Relaxed surfaces of Hf2Zn2SiGe (C2/m)

Miller indices refer to the conventional cell with roughly a = 14.1 Å, b = 3.8 Å, c = 7.6 Å, beta = 105.7°. A slab's termination, or an adsorbate's site, needn't be the most stable one. Unless it was free, the lattice is the bulk crystal's, which may come from another functional.

A (31-2) slab (10 Ge, 20 Hf, 10 Si and 20 Zn atoms), relaxed in r2SCAN:
60
Lattice="9.0817 0 0 2.6803 8.6981 0 0 0 26.1636" pbc="T T F"
Ge 9.609 3.743 7.337
Si 6.392 8.089 7.412
Zn 8.612 1.359 7.911
Hf 2.428 1.774 7.867
Zn 7.076 3.495 7.89
Zn 5.418 5.768 7.854
Hf 8.332 6.183 7.853
Zn 3.856 7.843 7.872
Ge 4.514 3.341 8.258
Si 10.407 7.695 8.355
Hf 5.706 0.833 8.58
Hf 2.5 5.24 8.557
Si 1.332 0.986 10.047
Ge 7.236 5.344 10.053
Hf 9.163 3.381 10.22
Hf 5.982 7.813 10.208
Zn 7.875 0.787 10.513
Zn 6.258 2.931 10.52
Zn 4.668 5.13 10.486
Zn 3.085 7.332 10.478
Hf 9.275 6.899 10.949
Hf 3.378 2.461 10.987
Ge 2.074 4.888 11.143
Si 5.298 0.563 11.158
Si 8.054 2.594 12.528
Ge 4.871 6.952 12.545
Hf 0.883 0.679 12.659
Hf 6.747 4.951 12.688
Zn 7.083 0.219 13.062
Zn 5.476 2.366 13.082
Zn 3.869 4.513 13.102
Zn 2.275 6.715 13.082
Hf 10.068 4.053 13.504
Hf 6.885 8.479 13.475
Si 2.898 2.138 13.636
Ge 8.761 6.478 13.618
Si 5.654 4.17 15.005
Ge 11.558 8.542 15.02
Hf 7.574 2.271 15.176
Hf 4.357 6.531 15.215
Zn 4.694 1.801 15.643
Zn 3.077 3.945 15.651
Zn 10.547 6.098 15.686
Zn 8.964 8.3 15.678
Hf 1.789 1.351 15.944
Hf 7.65 5.618 15.955
Si 9.619 3.746 16.116
Ge 6.396 8.086 16.11
Hf 5.246 3.9 17.584
Hf 11.132 8.19 17.606
Si 3.225 5.735 17.809
Ge 6.438 1.391 17.905
Zn 3.876 1.237 18.274
Hf 8.524 2.958 18.297
Zn 2.34 3.373 18.252
Zn 9.776 5.587 18.292
Hf 5.3 7.247 18.311
Zn 8.214 7.663 18.309
Ge 1.343 0.989 18.827
Si 7.24 5.342 18.752

A (112) slab (10 Ge, 20 Hf, 10 Si and 20 Zn atoms), relaxed in r2SCAN:
60
Lattice="7.3054 0 0 0.011 10.7998 0 0 0 26.1774" pbc="T T F"
Ge 4.631 2.692 7.341
Si 4.621 8.085 7.412
Zn 2.448 9.372 7.842
Hf 5.01 10.771 7.846
Zn 2.43 1.404 7.891
Zn 2.43 4.017 7.922
Hf 5.039 5.404 7.876
Zn 2.441 6.765 7.876
Ge 0.3 10.79 8.274
Si 0.309 5.39 8.353
Hf 7.088 2.713 8.597
Hf 7.091 8.066 8.551
Si 3.649 5.387 10.04
Ge 3.674 10.794 10.06
Hf 4.117 2.716 10.242
Hf 4.083 8.064 10.191
Zn 1.481 1.366 10.538
Zn 1.491 4.038 10.513
Zn 1.49 6.72 10.471
Zn 1.485 9.442 10.492
Hf 6.188 5.362 10.942
Hf 6.205 0.025 11.004
Si 6.595 2.691 11.168
Ge 6.561 8.097 11.155
Si 2.705 2.696 12.536
Ge 2.731 8.094 12.546
Hf 3.082 5.369 12.643
Hf 3.091 0.02 12.709
Zn 0.498 1.347 13.089
Zn 0.503 4.028 13.061
Zn 0.504 6.747 13.089
Zn 0.504 9.466 13.117
Hf 5.21 2.674 13.468
Hf 5.231 8.125 13.535
Ge 5.581 5.4 13.631
Si 5.607 10.798 13.641
Si 1.707 0.003 15.01
Ge 1.752 5.397 15.022
Hf 2.097 2.669 15.173
Hf 2.125 8.132 15.235
Zn 6.82 1.328 15.639
Zn 6.828 4.053 15.685
Zn 6.823 6.774 15.706
Zn 6.821 9.456 15.664
Hf 4.196 10.778 15.935
Hf 4.229 5.43 15.986
Ge 4.639 2.7 16.118
Si 4.664 8.107 16.138
Hf 1.222 5.428 17.627
Hf 1.224 10.781 17.581
Si 0.698 8.104 17.824
Ge 0.707 2.704 17.904
Zn 5.871 1.29 18.286
Hf 3.302 2.723 18.331
Zn 5.865 4.123 18.335
Zn 5.871 6.729 18.302
Hf 3.273 8.09 18.301
Zn 5.882 9.477 18.256
Ge 3.67 0.002 18.836
Si 3.692 5.409 18.765

A (100) slab (4 Ge, 8 Hf, 4 Si and 8 Zn atoms), relaxed in r2SCAN with the first 9 atoms held:
24
Lattice="3.815 0 0 0 7.6432 0 0 0 26.7391" pbc="T T F"
Hf 0 0.026 12.024
Hf 0 3.767 12.069
Si 1.907 1.898 12.446
Ge 1.907 5.715 12.414
Zn 1.907 0.012 14.293
Zn 0 1.894 14.307
Zn 1.907 3.775 14.321
Zn 0 5.715 14.307
Si 1.907 1.889 16.168
Zn 1.907 3.806 7.344
Zn 1.907 0.014 7.434
Zn 0 1.899 7.397
Zn 0 5.742 7.39
Si 0 -0.001 9.276
Ge 0 3.817 9.308
Hf 1.907 1.872 9.827
Hf 1.907 5.766 9.777
Ge 1.907 5.72 16.214
Hf 0 0.023 16.587
Hf 0 3.764 16.588
Hf 1.907 1.914 18.816
Hf 1.907 5.689 18.884
Si 0 3.802 19.301
Ge 0 7.625 19.352

A (51-2) slab (10 Ge, 20 Hf, 10 Si and 20 Zn atoms), relaxed in r2SCAN with the first 24 atoms held:
60
Lattice="9.1017 0 0 3.2292 10.3057 0 0 0 25.4649" pbc="T T F"
Hf 2.55 2.006 11.388
Hf 4.249 7.193 11.371
Ge 3.676 4.515 11.608
Si 5.311 9.658 11.63
Zn 5.488 2.535 11.731
Zn 6.325 5.124 11.723
Zn 7.103 7.688 11.731
Zn 7.881 10.251 11.739
Si 8.894 5.717 11.832
Ge 7.301 0.555 11.854
Hf 8.426 3.063 12.074
Hf 9.956 8.182 12.091
Hf 1.751 5.081 13.5
Hf 3.45 10.268 13.483
Si 1.283 2.427 13.742
Ge 2.876 7.59 13.719
Zn 3.074 0.457 13.843
Zn 4.689 5.61 13.843
Zn 5.525 8.199 13.835
Zn 3.852 3.02 13.85
Si 8.095 8.792 13.944
Ge 6.501 3.63 13.966
Hf 5.928 0.952 14.202
Hf 7.627 6.138 14.185
Zn 10.453 6.723 7.45
Zn 11.257 9.198 7.441
Zn 8.821 1.533 7.483
Zn 9.576 4.039 7.488
Ge 3.048 4.706 7.454
Si 4.639 9.873 7.526
Hf 2.365 2.084 8.042
Hf 4.037 7.243 8.042
Ge 4.572 1.407 9.298
Hf 4.947 4.144 9.32
Hf 6.523 9.258 9.331
Zn 7.074 2.093 9.415
Zn 7.83 4.604 9.438
Si 6.182 6.559 9.358
Zn 8.637 7.224 9.382
Zn 9.454 9.736 9.36
Si 9.625 2.665 9.759
Ge 11.267 7.809 9.791
Hf 1.627 5.122 9.985
Hf 3.32 10.304 9.991
Hf 8.511 3.034 15.653
Hf 10.049 8.164 15.654
Ge 8.116 0.309 15.949
Si 9.737 5.452 15.934
Zn 1.499 0.968 16.08
Zn 2.28 3.536 16.11
Zn 3.058 6.088 16.107
Zn 3.896 8.685 16.079
Si 3.92 1.608 16.223
Hf 5.19 4.014 16.212
Hf 6.843 9.2 16.196
Ge 5.526 6.759 16.326
Hf 6.111 0.907 17.452
Hf 7.799 6.073 17.465
Ge 7.061 3.461 18.003
Si 8.665 8.61 17.972

A (31-2) slab (8 Ge, 16 Hf, 8 Si and 16 Zn atoms), relaxed in r2SCAN:
48
Lattice="9.0817 0 0 2.6803 8.6981 0 0 0 23.6561" pbc="T T F"
Ge 9.588 3.73 7.326
Si 6.375 8.075 7.402
Zn 8.604 1.349 7.932
Hf 2.423 1.77 7.87
Zn 7.067 3.479 7.917
Zn 5.399 5.765 7.889
Hf 8.323 6.177 7.859
Zn 3.845 7.838 7.895
Ge 4.509 3.336 8.247
Si 10.398 7.69 8.349
Hf 5.681 0.814 8.576
Hf 2.47 5.22 8.554
Si 1.329 0.983 10.065
Ge 7.231 5.343 10.075
Hf 9.183 3.395 10.202
Hf 5.998 7.824 10.191
Zn 7.87 0.783 10.517
Zn 6.249 2.928 10.529
Zn 4.661 5.117 10.493
Zn 3.076 7.329 10.48
Hf 9.277 6.898 10.946
Hf 3.375 2.461 10.973
Si 5.308 0.567 11.173
Ge 2.087 4.901 11.158
Si 8.048 2.587 12.483
Ge 4.867 6.952 12.498
Hf 0.899 0.694 12.683
Hf 6.759 4.954 12.71
Zn 7.106 0.226 13.127
Zn 5.486 2.372 13.139
Zn 3.878 4.524 13.176
Zn 2.293 6.736 13.163
Hf 10.038 4.028 13.465
Hf 6.853 8.458 13.454
Si 2.945 2.172 13.591
Ge 8.805 6.51 13.582
Hf 7.675 2.341 15.08
Hf 4.484 6.633 15.102
Si 5.638 4.163 15.307
Ge 11.527 8.516 15.409
Zn 4.751 1.806 15.724
Zn 8.969 8.374 15.739
Hf 1.851 1.385 15.786
Zn 3.109 4.015 15.761
Hf 7.713 5.676 15.797
Zn 10.637 6.088 15.768
Si 9.661 3.778 16.254
Ge 6.447 8.123 16.33

A (31-2) slab with H added as an adsorbate (8 Ge, 1 H, 16 Hf, 8 Si and 16 Zn atoms), relaxed in r2SCAN with the first 24 atoms held:
49
Lattice="9.0817 0 0 2.6803 8.6981 0 0 0 23.6561" pbc="T T F"
Ge 9.588 3.73 6.076
Si 6.375 8.075 6.152
Hf 2.423 1.77 6.62
Zn 5.399 5.765 6.639
Hf 8.323 6.177 6.609
Zn 3.845 7.838 6.645
Zn 8.604 1.349 6.682
Zn 7.067 3.479 6.667
Ge 4.509 3.336 6.997
Si 10.398 7.69 7.099
Hf 5.681 0.814 7.326
Hf 2.47 5.22 7.304
Si 1.329 0.983 8.815
Ge 7.231 5.343 8.825
Hf 5.998 7.824 8.941
Hf 9.183 3.395 8.952
Zn 4.661 5.117 9.243
Zn 3.076 7.329 9.23
Zn 7.87 0.783 9.267
Zn 6.249 2.928 9.279
Hf 3.375 2.461 9.723
Hf 9.277 6.898 9.696
Si 5.308 0.567 9.923
Ge 2.087 4.901 9.908
Si 8.047 2.591 11.238
Ge 4.871 6.949 11.254
Hf 0.888 0.683 11.412
Hf 6.733 4.939 11.459
Zn 7.1 0.214 11.863
Zn 5.471 2.359 11.907
Zn 3.859 4.516 11.947
Zn 2.278 6.733 11.903
Hf 10.041 4.038 12.224
Hf 6.861 8.46 12.212
Si 2.923 2.156 12.316
Ge 8.78 6.494 12.319
Hf 7.633 2.309 13.831
Hf 4.439 6.601 13.856
Si 5.644 4.167 14.062
Ge 11.538 8.525 14.065
Hf 1.851 1.383 14.516
Zn 8.938 8.471 14.516
Zn 4.714 1.829 14.551
Zn 3.123 3.969 14.594
Hf 7.757 5.704 14.563
Zn 10.719 6.029 14.556
Si 9.639 3.706 14.986
Ge 6.368 8.12 15.055
H 9.242 6.823 15.342

A (31-2) slab with H added as an adsorbate (8 Ge, 1 H, 16 Hf, 8 Si and 16 Zn atoms), relaxed in r2SCAN with the first 24 atoms held:
49
Lattice="9.0817 0 0 2.6803 8.6981 0 0 0 23.6561" pbc="T T F"
Ge 9.588 3.73 6.076
Si 6.375 8.075 6.152
Hf 2.423 1.77 6.62
Zn 5.399 5.765 6.639
Hf 8.323 6.177 6.609
Zn 3.845 7.838 6.645
Zn 8.604 1.349 6.682
Zn 7.067 3.479 6.667
Ge 4.509 3.336 6.997
Si 10.398 7.69 7.099
Hf 5.681 0.814 7.326
Hf 2.47 5.22 7.304
Si 1.329 0.983 8.815
Ge 7.231 5.343 8.825
Hf 5.998 7.824 8.941
Hf 9.183 3.395 8.952
Zn 4.661 5.117 9.243
Zn 3.076 7.329 9.23
Zn 7.87 0.783 9.267
Zn 6.249 2.928 9.279
Hf 3.375 2.461 9.723
Hf 9.277 6.898 9.696
Si 5.308 0.567 9.923
Ge 2.087 4.901 9.908
Ge 4.861 6.954 11.237
Si 8.043 2.586 11.252
Hf 0.89 0.693 11.43
Hf 6.754 4.951 11.451
Zn 7.103 0.222 11.887
Zn 5.497 2.357 11.878
Zn 3.881 4.524 11.895
Zn 2.284 6.734 11.905
Hf 10.034 4.043 12.218
Hf 6.841 8.464 12.198
Si 2.943 2.179 12.337
Ge 8.79 6.51 12.343
Hf 4.466 6.649 13.84
Hf 7.672 2.393 13.875
Si 5.554 4.182 13.937
Ge 11.507 8.55 14.145
Hf 1.859 1.407 14.539
Zn 4.755 1.818 14.493
Zn 3.132 4.03 14.506
Zn 10.624 6.121 14.529
Zn 8.96 8.407 14.515
Hf 7.708 5.636 14.564
Si 9.782 3.806 15.038
Ge 6.443 8.117 15.072
H 7.417 3.817 15.23

A (112) slab (8 Ge, 16 Hf, 8 Si and 16 Zn atoms), relaxed in r2SCAN:
48
Lattice="7.3054 0 0 0.011 10.7998 0 0 0 23.6669" pbc="T T F"
Ge 4.61 2.69 7.331
Si 4.6 8.086 7.398
Hf 5.003 10.771 7.848
Zn 2.417 1.405 7.917
Zn 2.421 4.021 7.942
Hf 5.032 5.404 7.879
Zn 2.432 6.762 7.896
Zn 2.435 9.368 7.868
Si 0.303 5.39 8.343
Ge 0.293 10.789 8.26
Hf 7.06 8.065 8.545
Hf 7.057 2.715 8.593
Si 3.649 5.388 10.064
Ge 3.675 10.793 10.079
Hf 4.131 2.717 10.224
Hf 4.103 8.062 10.171
Zn 1.47 1.36 10.542
Zn 1.482 4.042 10.519
Zn 1.483 6.718 10.475
Zn 1.477 9.445 10.493
Hf 6.19 5.365 10.937
Hf 6.208 0.021 10.999
Si 6.601 2.692 11.18
Ge 6.579 8.096 11.165
Si 2.696 2.697 12.487
Ge 2.729 8.093 12.502
Hf 3.108 0.023 12.73
Hf 3.089 5.367 12.668
Zn 0.51 1.347 13.148
Zn 0.523 4.029 13.124
Zn 0.527 6.743 13.174
Zn 0.52 9.471 13.192
Hf 5.166 2.672 13.443
Hf 5.206 8.126 13.496
Si 5.649 0.001 13.603
Ge 5.634 5.396 13.587
Hf 2.24 2.674 15.074
Hf 2.248 8.124 15.122
Si 1.7 10.798 15.324
Ge 1.71 5.399 15.407
Zn 6.877 1.368 15.725
Zn 6.881 3.983 15.75
Hf 4.306 5.418 15.818
Zn 6.873 6.82 15.799
Zn 6.877 9.426 15.771
Hf 4.277 10.784 15.787
Ge 4.687 2.699 16.336
Si 4.709 8.102 16.269

A (112) slab with H added as an adsorbate (8 Ge, 1 H, 16 Hf, 8 Si and 16 Zn atoms), relaxed in r2SCAN with the first 24 atoms held:
49
Lattice="7.3054 0 0 0.011 10.7998 0 0 0 23.6669" pbc="T T F"
Ge 4.61 2.69 6.081
Si 4.6 8.086 6.148
Hf 5.032 5.404 6.629
Zn 2.432 6.762 6.646
Zn 2.435 9.368 6.618
Hf 5.003 10.771 6.598
Zn 2.417 1.405 6.667
Zn 2.421 4.021 6.692
Ge 0.293 10.789 7.01
Si 0.303 5.39 7.093
Hf 7.057 2.715 7.343
Hf 7.06 8.065 7.295
Si 3.649 5.388 8.814
Ge 3.675 10.793 8.829
Hf 4.103 8.062 8.921
Hf 4.131 2.717 8.974
Zn 1.483 6.718 9.225
Zn 1.477 9.445 9.243
Zn 1.47 1.36 9.292
Zn 1.482 4.042 9.269
Hf 6.208 0.021 9.749
Hf 6.19 5.365 9.687
Si 6.601 2.692 9.93
Ge 6.579 8.096 9.915
Si 2.694 2.696 11.244
Ge 2.732 8.094 11.259
Hf 3.08 5.368 11.411
Hf 3.078 0.022 11.466
Zn 0.486 1.349 11.909
Zn 0.517 4.035 11.868
Zn 0.521 6.732 11.918
Zn 0.495 9.466 11.949
Hf 5.167 2.674 12.198
Ge 5.62 5.392 12.33
Hf 5.211 8.116 12.255
Si 5.62 10.798 12.334
Hf 2.192 2.682 13.831
Hf 2.197 8.118 13.875
Si 1.642 0.003 14.063
Ge 1.759 5.399 14.089
Zn 6.832 1.338 14.515
Zn 6.924 3.882 14.531
Hf 4.235 10.79 14.51
Hf 4.38 5.427 14.587
Zn 6.926 6.936 14.594
Zn 6.832 9.468 14.565
Si 4.65 8.144 15.004
Ge 4.627 2.662 15.069
H 6.231 5.403 15.349

A (112) slab with H added as an adsorbate (8 Ge, 1 H, 16 Hf, 8 Si and 16 Zn atoms), relaxed in r2SCAN with the first 24 atoms held:
49
Lattice="7.3054 0 0 0.011 10.7998 0 0 0 23.6669" pbc="T T F"
Ge 4.61 2.69 6.081
Si 4.6 8.086 6.148
Hf 5.032 5.404 6.629
Zn 2.432 6.762 6.646
Zn 2.435 9.368 6.618
Hf 5.003 10.771 6.598
Zn 2.417 1.405 6.667
Zn 2.421 4.021 6.692
Ge 0.293 10.789 7.01
Si 0.303 5.39 7.093
Hf 7.057 2.715 7.343
Hf 7.06 8.065 7.295
Si 3.649 5.388 8.814
Ge 3.675 10.793 8.829
Hf 4.103 8.062 8.921
Hf 4.131 2.717 8.974
Zn 1.483 6.718 9.225
Zn 1.477 9.445 9.243
Zn 1.47 1.36 9.292
Zn 1.482 4.042 9.269
Hf 6.208 0.021 9.749
Hf 6.19 5.365 9.687
Si 6.601 2.692 9.93
Ge 6.579 8.096 9.915
Si 2.69 2.704 11.229
Ge 2.73 8.095 11.266
Hf 3.093 5.374 11.414
Hf 3.096 0.026 11.477
Zn 0.503 1.352 11.89
Zn 0.524 4.028 11.866
Zn 0.538 6.737 11.912
Zn 0.516 9.458 11.925
Hf 5.157 2.69 12.188
Ge 5.638 5.409 12.333
Hf 5.209 8.14 12.251
Si 5.641 0.007 12.369
Hf 2.238 2.697 13.816
Hf 2.293 8.182 13.909
Si 1.623 0.079 13.962
Ge 1.738 5.435 14.133
Zn 6.864 1.417 14.494
Zn 6.896 4 14.494
Zn 6.944 6.823 14.524
Zn 6.895 9.452 14.532
Hf 4.337 5.448 14.579
Hf 4.25 10.759 14.555
Ge 4.68 2.709 15.084
Si 4.846 8.058 15.064
H 2.96 9.46 15.259
